Relaxed structures from a DFT study of HF adsorbed on graphite(0001)

They can include metastable forms and reference structures, such as a clean host or a free molecule. Learned potentials proposed many of the starting structures, and made any amorphous part.

A slab (C150FH), relaxed in r2SCAN+rVV10 with the first 100 atoms held:
152
Lattice="12.2736 0 0 -6.1368 10.6293 0 0 0 24" pbc="T T F"
C 0 0 5
C 2.455 0 5
C 4.909 0 5
C 7.364 0 5
C 9.819 0 5
C 0 1.417 5
C 2.455 1.417 5
C 4.909 1.417 5
C 7.364 1.417 5
C 9.819 1.417 5
C -1.227 2.126 5
C 1.227 2.126 5
C 3.682 2.126 5
C 6.137 2.126 5
C 8.591 2.126 5
C -1.227 3.543 5
C 1.227 3.543 5
C 3.682 3.543 5
C 6.137 3.543 5
C 8.591 3.543 5
C -2.455 4.252 5
C 0 4.252 5
C 2.455 4.252 5
C 4.909 4.252 5
C 7.364 4.252 5
C -2.455 5.669 5
C 0 5.669 5
C 2.455 5.669 5
C 4.909 5.669 5
C 7.364 5.669 5
C -3.682 6.378 5
C -1.227 6.378 5
C 1.227 6.378 5
C 3.682 6.378 5
C 6.137 6.378 5
C -3.682 7.795 5
C -1.227 7.795 5
C 1.227 7.795 5
C 3.682 7.795 5
C 6.137 7.795 5
C -4.909 8.503 5
C -2.455 8.503 5
C 0 8.503 5
C 2.455 8.503 5
C 4.909 8.503 5
C -4.909 9.921 5
C -2.455 9.921 5
C 0 9.921 5
C 2.455 9.921 5
C 4.909 9.921 5
C 0 0 8.342
C 2.455 0 8.342
C 4.909 0 8.342
C 7.364 0 8.342
C 9.819 0 8.342
C 1.227 0.709 8.342
C 3.682 0.709 8.342
C 6.137 0.709 8.342
C 8.591 0.709 8.342
C 11.046 0.709 8.342
C -1.227 2.126 8.342
C 1.227 2.126 8.342
C 3.682 2.126 8.342
C 6.137 2.126 8.342
C 8.591 2.126 8.342
C 0 2.834 8.342
C 2.455 2.834 8.342
C 4.909 2.834 8.342
C 7.364 2.834 8.342
C 9.819 2.834 8.342
C -2.455 4.252 8.342
C 0 4.252 8.342
C 2.455 4.252 8.342
C 4.909 4.252 8.342
C 7.364 4.252 8.342
C -1.227 4.96 8.342
C 1.227 4.96 8.342
C 3.682 4.96 8.342
C 6.137 4.96 8.342
C 8.591 4.96 8.342
C -3.682 6.378 8.342
C -1.227 6.378 8.342
C 1.227 6.378 8.342
C 3.682 6.378 8.342
C 6.137 6.378 8.342
C -2.455 7.086 8.342
C 0 7.086 8.342
C 2.455 7.086 8.342
C 4.909 7.086 8.342
C 7.364 7.086 8.342
C -4.909 8.503 8.342
C -2.455 8.503 8.342
C 0 8.503 8.342
C 2.455 8.503 8.342
C 4.909 8.503 8.342
C -3.682 9.212 8.342
C -1.227 9.212 8.342
C 1.227 9.212 8.342
C 3.682 9.212 8.342
C 6.137 9.212 8.342
C 0.123 0.012 11.706
C 2.576 0.011 11.713
C 5.03 0.01 11.715
C 7.484 0.011 11.712
C 9.937 0.012 11.704
C 0.121 1.429 11.709
C 2.575 1.428 11.713
C 5.03 1.427 11.715
C 7.484 1.428 11.713
C 9.938 1.429 11.708
C -1.107 2.137 11.71
C 1.348 2.137 11.713
C 3.802 2.136 11.715
C 6.257 2.136 11.715
C 8.711 2.137 11.712
C -1.107 3.554 11.713
C 1.348 3.554 11.714
C 3.802 3.553 11.715
C 6.257 3.553 11.715
C 8.712 3.554 11.714
C -2.335 4.262 11.714
C 0.12 4.262 11.714
C 2.575 4.262 11.715
C 5.03 4.262 11.715
C 7.484 4.262 11.715
C -2.334 5.679 11.715
C 0.12 5.679 11.715
C 2.575 5.679 11.715
C 5.03 5.679 11.714
C 7.484 5.679 11.715
C -3.562 6.388 11.715
C -1.107 6.388 11.715
C 1.348 6.388 11.715
C 3.802 6.387 11.714
C 6.257 6.387 11.714
C -3.562 7.805 11.714
C -1.107 7.805 11.715
C 1.347 7.805 11.714
C 3.802 7.804 11.711
C 6.258 7.804 11.711
C -4.789 8.514 11.711
C -2.334 8.514 11.714
C 0.12 8.514 11.714
C 2.574 8.514 11.711
C 5.03 8.511 11.708
C -4.788 9.931 11.71
C -2.334 9.931 11.714
C 0.12 9.931 11.714
C 2.573 9.931 11.709
C 5.03 9.931 11.704
H 4.904 10.095 13.874
F 4.866 10.185 14.797

A slab (C150FH), relaxed in r2SCAN+rVV10 with the first 100 atoms held:
152
Lattice="12.2736 0 0 -6.1368 10.6293 0 0 0 24" pbc="T T F"
C 0 0 5
C 2.455 0 5
C 4.909 0 5
C 7.364 0 5
C 9.819 0 5
C 0 1.417 5
C 2.455 1.417 5
C 4.909 1.417 5
C 7.364 1.417 5
C 9.819 1.417 5
C -1.227 2.126 5
C 1.227 2.126 5
C 3.682 2.126 5
C 6.137 2.126 5
C 8.591 2.126 5
C -1.227 3.543 5
C 1.227 3.543 5
C 3.682 3.543 5
C 6.137 3.543 5
C 8.591 3.543 5
C -2.455 4.252 5
C 0 4.252 5
C 2.455 4.252 5
C 4.909 4.252 5
C 7.364 4.252 5
C -2.455 5.669 5
C 0 5.669 5
C 2.455 5.669 5
C 4.909 5.669 5
C 7.364 5.669 5
C -3.682 6.378 5
C -1.227 6.378 5
C 1.227 6.378 5
C 3.682 6.378 5
C 6.137 6.378 5
C -3.682 7.795 5
C -1.227 7.795 5
C 1.227 7.795 5
C 3.682 7.795 5
C 6.137 7.795 5
C -4.909 8.503 5
C -2.455 8.503 5
C 0 8.503 5
C 2.455 8.503 5
C 4.909 8.503 5
C -4.909 9.921 5
C -2.455 9.921 5
C 0 9.921 5
C 2.455 9.921 5
C 4.909 9.921 5
C 0 0 8.342
C 2.455 0 8.342
C 4.909 0 8.342
C 7.364 0 8.342
C 9.819 0 8.342
C 1.227 0.709 8.342
C 3.682 0.709 8.342
C 6.137 0.709 8.342
C 8.591 0.709 8.342
C 11.046 0.709 8.342
C -1.227 2.126 8.342
C 1.227 2.126 8.342
C 3.682 2.126 8.342
C 6.137 2.126 8.342
C 8.591 2.126 8.342
C 0 2.834 8.342
C 2.455 2.834 8.342
C 4.909 2.834 8.342
C 7.364 2.834 8.342
C 9.819 2.834 8.342
C -2.455 4.252 8.342
C 0 4.252 8.342
C 2.455 4.252 8.342
C 4.909 4.252 8.342
C 7.364 4.252 8.342
C -1.227 4.96 8.342
C 1.227 4.96 8.342
C 3.682 4.96 8.342
C 6.137 4.96 8.342
C 8.591 4.96 8.342
C -3.682 6.378 8.342
C -1.227 6.378 8.342
C 1.227 6.378 8.342
C 3.682 6.378 8.342
C 6.137 6.378 8.342
C -2.455 7.086 8.342
C 0 7.086 8.342
C 2.455 7.086 8.342
C 4.909 7.086 8.342
C 7.364 7.086 8.342
C -4.909 8.503 8.342
C -2.455 8.503 8.342
C 0 8.503 8.342
C 2.455 8.503 8.342
C 4.909 8.503 8.342
C -3.682 9.212 8.342
C -1.227 9.212 8.342
C 1.227 9.212 8.342
C 3.682 9.212 8.342
C 6.137 9.212 8.342
C 0.09 1.341 11.713
C 2.545 1.341 11.712
C 4.999 1.341 11.71
C 7.454 1.341 11.71
C 9.909 1.341 11.712
C -1.138 2.049 11.713
C 1.317 2.049 11.713
C 3.772 2.05 11.712
C 6.227 2.05 11.711
C 8.681 2.05 11.712
C -1.138 3.466 11.712
C 1.317 3.466 11.713
C 3.772 3.466 11.712
C 6.227 3.467 11.712
C 8.681 3.466 11.712
C -2.365 4.175 11.712
C 0.09 4.175 11.712
C 2.545 4.175 11.712
C 4.999 4.175 11.712
C 7.454 4.175 11.712
C -2.365 5.592 11.71
C 0.09 5.592 11.709
C 2.545 5.592 11.711
C 4.999 5.592 11.712
C 7.454 5.592 11.712
C -3.593 6.301 11.711
C -1.138 6.3 11.707
C 1.318 6.3 11.708
C 3.772 6.301 11.711
C 6.227 6.301 11.712
C -3.593 7.718 11.71
C -1.14 7.717 11.703
C 1.319 7.717 11.704
C 3.773 7.718 11.711
C 6.227 7.718 11.712
C -4.82 8.427 11.712
C -2.366 8.427 11.707
C 0.09 8.427 11.7
C 2.546 8.427 11.708
C 4.999 8.427 11.712
C -4.82 9.844 11.712
C -2.365 9.844 11.708
C 0.09 9.847 11.703
C 2.545 9.844 11.709
C 4.999 9.844 11.713
C -6.047 10.553 11.713
C -3.593 10.553 11.711
C -1.138 10.554 11.707
C 1.318 10.554 11.707
C 3.772 10.553 11.712
H -0.006 8.491 13.872
F -0.062 8.526 14.797

A slab (C150FH), relaxed in r2SCAN+rVV10 with the first 100 atoms held:
152
Lattice="12.2736 0 0 -6.1368 10.6293 0 0 0 24" pbc="T T F"
C 0 0 5
C 2.455 0 5
C 4.909 0 5
C 7.364 0 5
C 9.819 0 5
C 0 1.417 5
C 2.455 1.417 5
C 4.909 1.417 5
C 7.364 1.417 5
C 9.819 1.417 5
C -1.227 2.126 5
C 1.227 2.126 5
C 3.682 2.126 5
C 6.137 2.126 5
C 8.591 2.126 5
C -1.227 3.543 5
C 1.227 3.543 5
C 3.682 3.543 5
C 6.137 3.543 5
C 8.591 3.543 5
C -2.455 4.252 5
C 0 4.252 5
C 2.455 4.252 5
C 4.909 4.252 5
C 7.364 4.252 5
C -2.455 5.669 5
C 0 5.669 5
C 2.455 5.669 5
C 4.909 5.669 5
C 7.364 5.669 5
C -3.682 6.378 5
C -1.227 6.378 5
C 1.227 6.378 5
C 3.682 6.378 5
C 6.137 6.378 5
C -3.682 7.795 5
C -1.227 7.795 5
C 1.227 7.795 5
C 3.682 7.795 5
C 6.137 7.795 5
C -4.909 8.503 5
C -2.455 8.503 5
C 0 8.503 5
C 2.455 8.503 5
C 4.909 8.503 5
C -4.909 9.921 5
C -2.455 9.921 5
C 0 9.921 5
C 2.455 9.921 5
C 4.909 9.921 5
C 0 0 8.342
C 2.455 0 8.342
C 4.909 0 8.342
C 7.364 0 8.342
C 9.819 0 8.342
C 1.227 0.709 8.342
C 3.682 0.709 8.342
C 6.137 0.709 8.342
C 8.591 0.709 8.342
C 11.046 0.709 8.342
C -1.227 2.126 8.342
C 1.227 2.126 8.342
C 3.682 2.126 8.342
C 6.137 2.126 8.342
C 8.591 2.126 8.342
C 0 2.834 8.342
C 2.455 2.834 8.342
C 4.909 2.834 8.342
C 7.364 2.834 8.342
C 9.819 2.834 8.342
C -2.455 4.252 8.342
C 0 4.252 8.342
C 2.455 4.252 8.342
C 4.909 4.252 8.342
C 7.364 4.252 8.342
C -1.227 4.96 8.342
C 1.227 4.96 8.342
C 3.682 4.96 8.342
C 6.137 4.96 8.342
C 8.591 4.96 8.342
C -3.682 6.378 8.342
C -1.227 6.378 8.342
C 1.227 6.378 8.342
C 3.682 6.378 8.342
C 6.137 6.378 8.342
C -2.455 7.086 8.342
C 0 7.086 8.342
C 2.455 7.086 8.342
C 4.909 7.086 8.342
C 7.364 7.086 8.342
C -4.909 8.503 8.342
C -2.455 8.503 8.342
C 0 8.503 8.342
C 2.455 8.503 8.342
C 4.909 8.503 8.342
C -3.682 9.212 8.342
C -1.227 9.212 8.342
C 1.227 9.212 8.342
C 3.682 9.212 8.342
C 6.137 9.212 8.342
C 0.033 1.338 11.714
C 2.488 1.338 11.714
C 4.942 1.338 11.713
C 7.397 1.338 11.711
C 9.853 1.338 11.713
C 1.261 2.047 11.714
C 3.715 2.047 11.713
C 6.169 2.046 11.71
C 8.625 2.046 11.71
C 11.08 2.047 11.713
C -1.194 3.464 11.712
C 1.261 3.464 11.714
C 3.715 3.464 11.713
C 6.168 3.463 11.707
C 8.627 3.463 11.707
C 0.033 4.173 11.714
C 2.488 4.173 11.714
C 4.941 4.173 11.709
C 7.397 4.172 11.703
C 9.853 4.173 11.709
C -2.421 5.59 11.709
C 0.033 5.59 11.714
C 2.488 5.59 11.714
C 4.942 5.59 11.709
C 7.397 5.592 11.702
C -1.194 6.299 11.713
C 1.261 6.298 11.715
C 3.715 6.299 11.713
C 6.169 6.3 11.707
C 8.626 6.3 11.707
C -3.649 7.717 11.71
C -1.194 7.716 11.713
C 1.261 7.716 11.715
C 3.715 7.716 11.714
C 6.17 7.717 11.71
C -2.421 8.425 11.713
C 0.033 8.424 11.715
C 2.488 8.424 11.715
C 4.942 8.425 11.713
C 7.397 8.425 11.711
C -4.876 9.842 11.713
C -2.422 9.842 11.714
C 0.033 9.842 11.714
C 2.488 9.842 11.714
C 4.943 9.842 11.714
C -3.649 10.55 11.714
C -1.194 10.55 11.714
C 1.261 10.55 11.714
C 3.715 10.55 11.714
C 6.17 10.55 11.714
H 7.365 4.464 13.874
F 7.349 4.568 14.796

A slab (C150FH), relaxed in r2SCAN+rVV10 with the first 100 atoms held:
152
Lattice="12.2736 0 0 -6.1368 10.6293 0 0 0 24" pbc="T T F"
C 0 0 5
C 2.455 0 5
C 4.909 0 5
C 7.364 0 5
C 9.819 0 5
C 0 1.417 5
C 2.455 1.417 5
C 4.909 1.417 5
C 7.364 1.417 5
C 9.819 1.417 5
C -1.227 2.126 5
C 1.227 2.126 5
C 3.682 2.126 5
C 6.137 2.126 5
C 8.591 2.126 5
C -1.227 3.543 5
C 1.227 3.543 5
C 3.682 3.543 5
C 6.137 3.543 5
C 8.591 3.543 5
C -2.455 4.252 5
C 0 4.252 5
C 2.455 4.252 5
C 4.909 4.252 5
C 7.364 4.252 5
C -2.455 5.669 5
C 0 5.669 5
C 2.455 5.669 5
C 4.909 5.669 5
C 7.364 5.669 5
C -3.682 6.378 5
C -1.227 6.378 5
C 1.227 6.378 5
C 3.682 6.378 5
C 6.137 6.378 5
C -3.682 7.795 5
C -1.227 7.795 5
C 1.227 7.795 5
C 3.682 7.795 5
C 6.137 7.795 5
C -4.909 8.503 5
C -2.455 8.503 5
C 0 8.503 5
C 2.455 8.503 5
C 4.909 8.503 5
C -4.909 9.921 5
C -2.455 9.921 5
C 0 9.921 5
C 2.455 9.921 5
C 4.909 9.921 5
C 0 0 8.342
C 2.455 0 8.342
C 4.909 0 8.342
C 7.364 0 8.342
C 9.819 0 8.342
C 1.227 0.709 8.342
C 3.682 0.709 8.342
C 6.137 0.709 8.342
C 8.591 0.709 8.342
C 11.046 0.709 8.342
C -1.227 2.126 8.342
C 1.227 2.126 8.342
C 3.682 2.126 8.342
C 6.137 2.126 8.342
C 8.591 2.126 8.342
C 0 2.834 8.342
C 2.455 2.834 8.342
C 4.909 2.834 8.342
C 7.364 2.834 8.342
C 9.819 2.834 8.342
C -2.455 4.252 8.342
C 0 4.252 8.342
C 2.455 4.252 8.342
C 4.909 4.252 8.342
C 7.364 4.252 8.342
C -1.227 4.96 8.342
C 1.227 4.96 8.342
C 3.682 4.96 8.342
C 6.137 4.96 8.342
C 8.591 4.96 8.342
C -3.682 6.378 8.342
C -1.227 6.378 8.342
C 1.227 6.378 8.342
C 3.682 6.378 8.342
C 6.137 6.378 8.342
C -2.455 7.086 8.342
C 0 7.086 8.342
C 2.455 7.086 8.342
C 4.909 7.086 8.342
C 7.364 7.086 8.342
C -4.909 8.503 8.342
C -2.455 8.503 8.342
C 0 8.503 8.342
C 2.455 8.503 8.342
C 4.909 8.503 8.342
C -3.682 9.212 8.342
C -1.227 9.212 8.342
C 1.227 9.212 8.342
C 3.682 9.212 8.342
C 6.137 9.212 8.342
C 0.047 1.304 11.704
C 2.503 1.304 11.703
C 4.957 1.305 11.706
C 7.411 1.305 11.707
C 9.866 1.305 11.706
C 1.275 2.011 11.7
C 3.73 2.014 11.703
C 6.184 2.014 11.706
C 8.639 2.014 11.707
C 11.093 2.014 11.704
C -1.181 3.431 11.702
C 1.275 3.431 11.695
C 3.731 3.431 11.701
C 6.184 3.431 11.706
C 8.639 3.431 11.707
C 0.045 4.141 11.697
C 2.504 4.141 11.695
C 4.958 4.14 11.704
C 7.411 4.14 11.707
C 9.865 4.14 11.705
C -2.408 5.557 11.706
C 0.047 5.558 11.701
C 2.503 5.559 11.7
C 4.957 5.557 11.705
C 7.411 5.557 11.707
C -1.181 6.266 11.705
C 1.275 6.266 11.702
C 3.73 6.266 11.704
C 6.184 6.266 11.707
C 8.639 6.266 11.707
C -3.635 7.683 11.708
C -1.18 7.683 11.707
C 1.275 7.683 11.706
C 3.729 7.683 11.706
C 6.184 7.683 11.707
C -2.407 8.392 11.707
C 0.047 8.392 11.707
C 2.502 8.392 11.706
C 4.957 8.392 11.707
C 7.411 8.391 11.708
C -4.862 9.809 11.707
C -2.407 9.809 11.707
C 0.047 9.809 11.707
C 2.502 9.809 11.707
C 4.957 9.809 11.707
C -3.635 10.517 11.706
C -1.18 10.517 11.707
C 1.275 10.517 11.707
C 3.729 10.517 11.707
C 6.184 10.517 11.706
H 1.361 3.654 13.862
F 1.382 3.785 14.78

A slab (C150), relaxed in r2SCAN+rVV10 with the first 100 atoms held:
150
Lattice="12.2736 0 0 -6.1368 10.6293 0 0 0 24" pbc="T T F"
C 0 0 5
C 2.455 0 5
C 4.909 0 5
C 7.364 0 5
C 9.819 0 5
C 0 1.417 5
C 2.455 1.417 5
C 4.909 1.417 5
C 7.364 1.417 5
C 9.819 1.417 5
C -1.227 2.126 5
C 1.227 2.126 5
C 3.682 2.126 5
C 6.137 2.126 5
C 8.591 2.126 5
C -1.227 3.543 5
C 1.227 3.543 5
C 3.682 3.543 5
C 6.137 3.543 5
C 8.591 3.543 5
C -2.455 4.252 5
C 0 4.252 5
C 2.455 4.252 5
C 4.909 4.252 5
C 7.364 4.252 5
C -2.455 5.669 5
C 0 5.669 5
C 2.455 5.669 5
C 4.909 5.669 5
C 7.364 5.669 5
C -3.682 6.378 5
C -1.227 6.378 5
C 1.227 6.378 5
C 3.682 6.378 5
C 6.137 6.378 5
C -3.682 7.795 5
C -1.227 7.795 5
C 1.227 7.795 5
C 3.682 7.795 5
C 6.137 7.795 5
C -4.909 8.503 5
C -2.455 8.503 5
C 0 8.503 5
C 2.455 8.503 5
C 4.909 8.503 5
C -4.909 9.921 5
C -2.455 9.921 5
C 0 9.921 5
C 2.455 9.921 5
C 4.909 9.921 5
C 0 0 8.342
C 2.455 0 8.342
C 4.909 0 8.342
C 7.364 0 8.342
C 9.819 0 8.342
C 1.227 0.709 8.342
C 3.682 0.709 8.342
C 6.137 0.709 8.342
C 8.591 0.709 8.342
C 11.046 0.709 8.342
C -1.227 2.126 8.342
C 1.227 2.126 8.342
C 3.682 2.126 8.342
C 6.137 2.126 8.342
C 8.591 2.126 8.342
C 0 2.834 8.342
C 2.455 2.834 8.342
C 4.909 2.834 8.342
C 7.364 2.834 8.342
C 9.819 2.834 8.342
C -2.455 4.252 8.342
C 0 4.252 8.342
C 2.455 4.252 8.342
C 4.909 4.252 8.342
C 7.364 4.252 8.342
C -1.227 4.96 8.342
C 1.227 4.96 8.342
C 3.682 4.96 8.342
C 6.137 4.96 8.342
C 8.591 4.96 8.342
C -3.682 6.378 8.342
C -1.227 6.378 8.342
C 1.227 6.378 8.342
C 3.682 6.378 8.342
C 6.137 6.378 8.342
C -2.455 7.086 8.342
C 0 7.086 8.342
C 2.455 7.086 8.342
C 4.909 7.086 8.342
C 7.364 7.086 8.342
C -4.909 8.503 8.342
C -2.455 8.503 8.342
C 0 8.503 8.342
C 2.455 8.503 8.342
C 4.909 8.503 8.342
C -3.682 9.212 8.342
C -1.227 9.212 8.342
C 1.227 9.212 8.342
C 3.682 9.212 8.342
C 6.137 9.212 8.342
C 0.027 0.068 11.709
C 2.481 0.068 11.709
C 4.936 0.068 11.709
C 7.391 0.068 11.709
C 9.845 0.068 11.709
C 0.027 1.485 11.709
C 2.481 1.485 11.709
C 4.936 1.485 11.709
C 7.391 1.485 11.709
C 9.845 1.485 11.709
C -1.201 2.194 11.709
C 1.254 2.194 11.709
C 3.709 2.194 11.709
C 6.163 2.194 11.709
C 8.618 2.194 11.709
C -1.201 3.611 11.709
C 1.254 3.611 11.709
C 3.709 3.611 11.709
C 6.163 3.611 11.709
C 8.618 3.611 11.709
C -2.428 4.319 11.709
C 0.027 4.319 11.709
C 2.481 4.319 11.709
C 4.936 4.319 11.709
C 7.391 4.319 11.709
C -2.428 5.737 11.709
C 0.027 5.737 11.709
C 2.481 5.737 11.709
C 4.936 5.737 11.709
C 7.391 5.737 11.709
C -3.655 6.445 11.709
C -1.201 6.445 11.709
C 1.254 6.445 11.709
C 3.709 6.445 11.709
C 6.163 6.445 11.709
C -3.655 7.863 11.709
C -1.201 7.863 11.709
C 1.254 7.863 11.709
C 3.709 7.863 11.709
C 6.163 7.863 11.709
C -4.883 8.571 11.709
C -2.428 8.571 11.709
C 0.027 8.571 11.709
C 2.481 8.571 11.709
C 4.936 8.571 11.709
C -4.883 9.988 11.709
C -2.428 9.988 11.709
C 0.027 9.988 11.709
C 2.481 9.988 11.709
C 4.936 9.988 11.709
